Relaxed structures: F-43m ZnTe(110) on Ia-3 Mg3P2(110)

4 cells of ZnTe(110) on 1 of Mg3P2(110), with [1-1-1] along [1-1-1]; the film is strained by −1.7% and −1.7% in the plane and +1.3% along its normal. The learned potential PET-MAD placed the film on the substrate, for up to three pairs of terminations. DFT then relaxed up to 6 Å on each side of the interface, with the rest of the substrate held and the rest of the film rigid, and the same atoms of each slab alone.

The interface (60 Mg, 40 P, 36 Te and 36 Zn atoms), relaxed in r2SCAN+rVV10:
172
Lattice="10.365 0 0 -3.455 9.7722 0 0 0 53.76" pbc="T T F"
P 4.991 0.206 7.37
Mg 4.308 2.537 7.511
Mg 0.942 4.81 7.523
P 5.168 7.393 7.527
P 1.788 2.481 7.598
P -1.514 4.699 7.75
Mg 7.427 6.688 7.784
Mg 2.829 7.98 7.81
Mg 2.648 0.105 8.103
Mg -0.648 2.337 8.057
P 1.909 6.114 9.423
Mg 4.548 5.986 9.526
Mg 5.895 8.783 9.491
Mg 5.914 1.007 9.559
P 5.062 3.515 9.732
P -1.925 8.296 9.656
Mg 7.559 3.778 9.792
Mg -0.598 6.092 9.831
P 8.465 1.343 9.927
Mg 2.455 3.569 9.866
Mg 2.422 7.316 11.609
P 5.008 7.455 11.639
Mg -0.837 9.653 11.554
P 5.178 0.009 11.834
Mg -0.607 2.58 11.795
P -1.721 4.902 11.831
Mg 7.49 7.204 11.882
P 1.894 2.333 12.006
Mg 4.51 2.474 12.039
Mg 7.739 0.096 12.094
P -1.564 8.435 13.734
Mg 7.515 3.682 13.795
Mg -0.605 5.996 13.85
Mg 4.51 6.284 13.797
P 8.801 1.452 13.934
P 1.891 6.338 13.934
Mg 2.4 3.871 14.018
Mg 0.966 0.983 14.072
P 5.019 3.78 14.133
Mg 0.966 8.79 14.071
Mg 7.876 -0.001 15.774
P 8.474 5.002 15.85
Mg -2.626 7.52 15.828
Mg 4.284 2.156 15.995
P 1.727 2.443 16.049
P 5.182 7.329 16.049
Mg -0.829 2.73 16.104
P 1.891 9.657 16.249
Mg 5.944 4.887 16.325
Mg 2.626 7.139 16.27
P 8.801 1.106 17.965
Mg 2.489 3.903 18.026
Mg -0.966 5.869 18.028
Mg 1.055 1.015 18.081
P 5.019 3.434 18.165
P -1.891 8.32 18.165
Mg 0.605 8.662 18.249
Mg 6.305 1.204 18.304
Mg 5.855 8.374 18.302
P 1.564 6.223 18.365
Mg 6.081 4.79 20.005
Mg 9.31 2.413 20.06
P 1.564 2.558 20.081
Mg 2.85 7.458 20.226
P 5.182 0 20.281
Mg 4.06 2.314 20.335
P -1.728 4.886 20.281
P 5.346 7.214 20.481
Mg -2.4 7.36 20.502
Mg 0.829 4.982 20.556
Mg 1.072 1.374 22.238
P 5.353 3.551 22.198
Mg 6.314 1.099 22.32
Mg 0.589 8.581 22.267
P 8.81 1.449 22.375
P 1.879 6.35 22.413
Mg 7.884 3.894 22.515
Mg 4.408 5.872 22.532
Mg 5.852 8.76 22.47
P -1.905 8.654 22.603
Mg 0.955 4.877 24.233
P 5.007 0.136 24.323
Mg 4.309 2.629 24.285
P 1.769 2.465 24.461
Mg 7.715 7.057 24.483
P 5.147 7.348 24.509
Mg 2.584 7.642 24.602
Mg -0.765 2.195 24.708
P -1.553 4.777 24.669
Mg 2.482 0.005 24.828
Mg 4.409 5.774 26.284
Mg 7.477 3.556 26.392
P 1.839 5.96 26.486
Mg 5.879 0.901 26.59
P -1.915 8.321 26.616
Mg 5.958 8.697 26.614
P 8.374 1.189 26.652
P 4.985 3.383 26.717
Mg 2.384 3.438 26.752
Mg -0.705 6.127 26.775
Zn 2.297 6.936 28.618
Zn -1.22 9.32 28.59
Zn 9.163 2.028 28.67
Zn 5.721 4.473 28.764
Te 4.965 7.054 28.802
Te 1.412 9.39 28.809
Te 1.415 2.046 28.882
Te 8.419 4.619 28.88
Te 8.351 0.899 30.934
Te 1.499 5.773 30.893
Te -1.97 8.255 30.936
Zn 5.744 0.819 30.957
Zn 2.296 3.286 30.991
Te 4.915 3.31 30.961
Zn -1.095 5.827 31.098
Zn 5.811 8.242 31.06
Zn 9.213 2.062 33.118
Zn 5.764 4.519 33.128
Zn 2.294 6.959 33.108
Te 4.908 6.982 33.149
Zn -1.146 9.42 33.134
Te 1.455 2.108 33.163
Te 8.372 4.536 33.162
Te 1.46 9.43 33.15
Zn 5.766 0.864 35.314
Te 8.376 0.89 35.314
Zn 2.311 3.307 35.314
Te 4.921 3.333 35.314
Zn -1.144 5.75 35.314
Te 1.466 5.776 35.314
Te -1.989 8.219 35.314
Zn 5.766 8.193 35.314
Te 1.466 2.111 37.494
Zn 9.221 2.086 37.494
Zn 5.766 4.529 37.494
Te 8.376 4.554 37.494
Zn 2.311 6.972 37.494
Te 4.921 6.997 37.494
Zn -1.144 9.415 37.494
Te 1.466 9.441 37.494
Zn 5.766 0.864 39.674
Te 8.376 0.89 39.674
Zn 2.311 3.307 39.674
Te 4.921 3.333 39.674
Zn -1.144 5.75 39.674
Te 1.466 5.776 39.674
Te -1.989 8.219 39.674
Zn 5.766 8.193 39.674
Zn 9.226 2.098 41.82
Zn 5.771 4.541 41.82
Zn 2.316 6.984 41.82
Zn -1.139 9.427 41.82
Te 1.475 2.13 41.871
Te 8.385 4.573 41.871
Te 4.93 7.016 41.871
Te 1.475 9.459 41.871
Te 8.366 0.889 43.989
Te 4.911 3.333 43.989
Te 1.456 5.776 43.989
Te -1.999 8.219 43.989
Zn 5.746 0.849 44.118
Zn 2.291 3.292 44.118
Zn -1.164 5.735 44.118
Zn 5.746 8.178 44.118
Zn 2.577 0.035 45.669
Zn 9.487 2.478 45.669
Zn 6.032 4.921 45.669
Zn 2.577 7.364 45.669
Te 1.562 2.263 46.417
Te 8.472 4.706 46.417
Te 5.017 7.149 46.417
Te 1.562 9.592 46.417

The strained slab of F-43m ZnTe(110) alone (36 Te and 36 Zn atoms), relaxed in r2SCAN+rVV10:
72
Lattice="10.365 0 0 -3.455 9.7722 0 0 0 32" pbc="T T F"
Te 1.568 2.267 7.077
Te 8.477 4.71 7.077
Te 5.023 7.154 7.075
Te 1.567 9.596 7.076
Zn 2.585 0.041 7.829
Zn -0.869 2.485 7.829
Zn 6.04 4.928 7.828
Zn 2.586 7.37 7.829
Zn 5.757 0.854 9.376
Zn 2.302 3.298 9.376
Zn -1.153 5.741 9.376
Zn 5.757 8.183 9.376
Te 8.377 0.895 9.509
Te 4.922 3.338 9.509
Te 1.466 5.78 9.508
Te -1.988 8.224 9.509
Te 1.482 2.136 11.621
Te 8.392 4.579 11.62
Te 4.938 7.022 11.621
Te 1.483 9.464 11.621
Zn 9.235 2.104 11.677
Zn 5.78 4.547 11.677
Zn 2.325 6.989 11.676
Zn -1.13 9.433 11.677
Zn 5.766 0.87 13.821
Te 8.376 0.896 13.822
Zn 2.311 3.313 13.821
Te 4.921 3.339 13.822
Zn -1.144 5.756 13.821
Te 1.466 5.782 13.822
Te -1.989 8.225 13.822
Zn 5.766 8.199 13.821
Te 1.466 2.117 16.002
Zn 9.221 2.091 16.002
Zn 5.766 4.535 16.002
Te 8.376 4.56 16.002
Zn 2.311 6.978 16.002
Te 4.921 7.003 16.002
Zn -1.144 9.421 16.002
Te 1.466 9.446 16.002
Zn 5.766 0.87 18.182
Te 8.376 0.896 18.182
Zn 2.311 3.313 18.182
Te 4.921 3.339 18.182
Zn -1.144 5.756 18.182
Te 1.466 5.782 18.182
Te -1.989 8.225 18.182
Zn 5.766 8.199 18.182
Zn 9.226 2.103 20.327
Zn 5.771 4.546 20.327
Zn 2.316 6.99 20.327
Zn -1.139 9.433 20.327
Te 1.475 2.136 20.379
Te 8.386 4.579 20.379
Te 4.93 7.022 20.379
Te 1.475 9.465 20.379
Te 8.366 0.895 22.497
Te 4.911 3.338 22.497
Te 1.456 5.782 22.497
Te -1.999 8.225 22.497
Zn 5.747 0.855 22.625
Zn 2.292 3.298 22.625
Zn -1.163 5.741 22.625
Zn 5.747 8.184 22.625
Zn 2.577 0.041 24.176
Zn -0.878 2.484 24.176
Zn 6.032 4.927 24.176
Zn 2.577 7.37 24.176
Te 1.562 2.268 24.925
Te 8.472 4.712 24.925
Te 5.017 7.155 24.925
Te 1.562 9.598 24.925

The interface (60 Mg, 40 P, 36 Te and 36 Zn atoms), relaxed in r2SCAN+rVV10:
172
Lattice="10.365 0 0 -3.455 9.7722 0 0 0 53.76" pbc="T T F"
P 1.97 6.042 7.333
P -1.824 8.316 7.521
Mg 5.913 1.076 7.622
P 4.918 3.377 7.598
Mg 4.399 5.837 7.718
Mg 6.279 9.114 7.717
P 8.389 1.398 7.754
Mg -0.38 6.368 7.864
Mg 2.368 3.721 7.984
Mg 7.32 3.669 8.081
Mg -0.865 9.647 9.359
Mg 2.407 7.288 9.466
P 5.074 7.511 9.473
Mg -0.622 2.533 9.643
P -1.613 4.895 9.687
Mg 7.602 7.211 9.666
P 1.683 9.751 9.733
P 1.855 2.284 9.94
Mg 7.687 0.139 9.977
Mg 4.47 2.453 9.98
P -1.575 8.423 11.647
Mg 7.545 3.701 11.699
Mg 4.535 6.312 11.671
P 8.79 1.45 11.839
Mg -0.594 6.023 11.784
P 1.907 6.345 11.838
Mg 2.387 3.877 11.925
Mg 0.948 0.952 11.993
P 5.031 3.797 12.027
Mg 0.928 8.777 11.984
Mg 7.876 -0.001 13.668
P 8.474 5.002 13.744
Mg -2.626 7.52 13.722
Mg 4.284 2.156 13.889
P 1.727 2.443 13.943
P 5.182 7.329 13.943
Mg -0.829 2.73 13.998
P 1.891 9.657 14.143
Mg 5.944 4.887 14.219
Mg 2.626 7.139 14.165
P 8.801 1.106 15.859
Mg 2.489 3.903 15.921
Mg -0.966 5.869 15.922
Mg 1.055 1.015 15.975
P 5.019 3.434 16.059
P -1.891 8.32 16.059
Mg 0.605 8.662 16.143
Mg 6.305 1.204 16.198
Mg 5.855 8.374 16.196
P 1.564 6.223 16.259
Mg 6.081 4.79 17.899
Mg 9.31 2.413 17.954
P 1.564 2.558 17.975
Mg 2.85 7.458 18.12
P 5.182 0 18.175
Mg 4.06 2.314 18.23
P -1.728 4.886 18.175
P 5.346 7.214 18.375
Mg -2.4 7.36 18.396
Mg 0.829 4.982 18.451
P 5.346 3.549 20.091
Mg 6.305 1.11 20.207
Mg 1.055 1.398 20.154
Mg 0.605 8.568 20.152
P 8.801 1.452 20.291
P 1.891 6.338 20.291
Mg 7.876 3.904 20.428
Mg 4.421 5.869 20.429
Mg 5.855 8.757 20.375
P -1.891 8.666 20.491
Mg 0.946 4.889 22.106
P 5.012 0.116 22.211
Mg 4.264 2.628 22.158
Mg 7.75 7.032 22.345
P 1.712 2.442 22.395
P 5.197 7.336 22.422
Mg 2.643 7.626 22.428
Mg 9.523 2.256 22.61
P -1.564 4.766 22.609
Mg -0.977 9.769 22.67
P 1.906 6.018 24.263
Mg 5.942 1.018 24.369
Mg 5.97 8.791 24.402
P 5.003 3.442 24.469
Mg 4.522 5.911 24.451
P -1.884 8.294 24.525
Mg 2.404 3.533 24.61
Mg 7.485 3.802 24.617
P 8.473 1.333 24.71
Mg -0.572 6.083 24.691
Mg 2.636 0.02 26.198
Mg 2.397 7.379 26.271
Mg -0.51 2.719 26.393
P 5.021 7.438 26.513
P 8.625 4.905 26.583
P 5.177 0.042 26.668
P 1.918 2.353 26.736
Mg 7.544 7.147 26.712
Mg 7.733 0.094 26.845
Mg 4.433 2.539 26.802
Zn 4.46 6.449 28.635
Zn 8.027 4.077 28.677
Te 1.824 6.242 28.739
Zn 1.159 1.522 28.781
Te -1.621 8.701 28.807
Zn 1.079 8.773 28.763
Te 8.841 1.519 28.931
Te 5.41 3.992 28.883
Te 5.327 0.26 30.947
Te 5.327 7.567 30.911
Te 1.93 2.687 30.996
Zn 4.538 2.754 30.999
Te -1.544 5.126 30.965
Zn 1.055 5.145 31.004
Zn 7.929 0.241 31.072
Zn -2.443 7.556 31.052
Zn 7.973 3.948 33.144
Zn 4.521 6.4 33.127
Zn 1.065 8.836 33.138
Zn 1.065 1.499 33.152
Te 8.822 1.483 33.176
Te 5.37 3.932 33.176
Te 1.912 6.368 33.151
Te -1.547 8.806 33.157
Te 5.363 0.249 35.324
Zn 7.972 0.275 35.324
Te 1.908 2.692 35.324
Zn 4.517 2.718 35.324
Te -1.547 5.135 35.324
Zn 1.062 5.161 35.324
Zn -2.393 7.604 35.324
Te 5.363 7.578 35.324
Zn 1.062 1.497 37.504
Te 8.818 1.471 37.504
Te 5.363 3.914 37.504
Zn 7.972 3.94 37.504
Te 1.908 6.357 37.504
Zn 4.517 6.383 37.504
Te -1.547 8.8 37.504
Zn 1.062 8.826 37.504
Te 5.363 0.249 39.684
Zn 7.972 0.275 39.684
Te 1.908 2.692 39.684
Zn 4.517 2.718 39.684
Te -1.547 5.135 39.684
Zn 1.062 5.161 39.684
Zn -2.393 7.604 39.684
Te 5.363 7.578 39.684
Zn 1.052 1.488 41.83
Zn 7.962 3.931 41.83
Zn 4.507 6.374 41.83
Zn 1.052 8.817 41.83
Te 8.803 1.455 41.881
Te 5.348 3.898 41.881
Te 1.893 6.342 41.881
Te -1.562 8.785 41.881
Te 5.36 0.259 43.999
Te 1.905 2.702 43.999
Te -1.55 5.145 43.999
Te 5.36 7.588 43.999
Zn 7.98 0.299 44.128
Zn 4.525 2.742 44.128
Zn 1.07 5.185 44.128
Zn -2.385 7.628 44.128
Zn 0.78 1.115 45.679
Zn 7.69 3.559 45.679
Zn 4.235 6.002 45.679
Zn 0.78 8.445 45.679
Te 8.707 1.33 46.427
Te 5.252 3.773 46.427
Te 1.797 6.216 46.427
Te -1.658 8.659 46.427
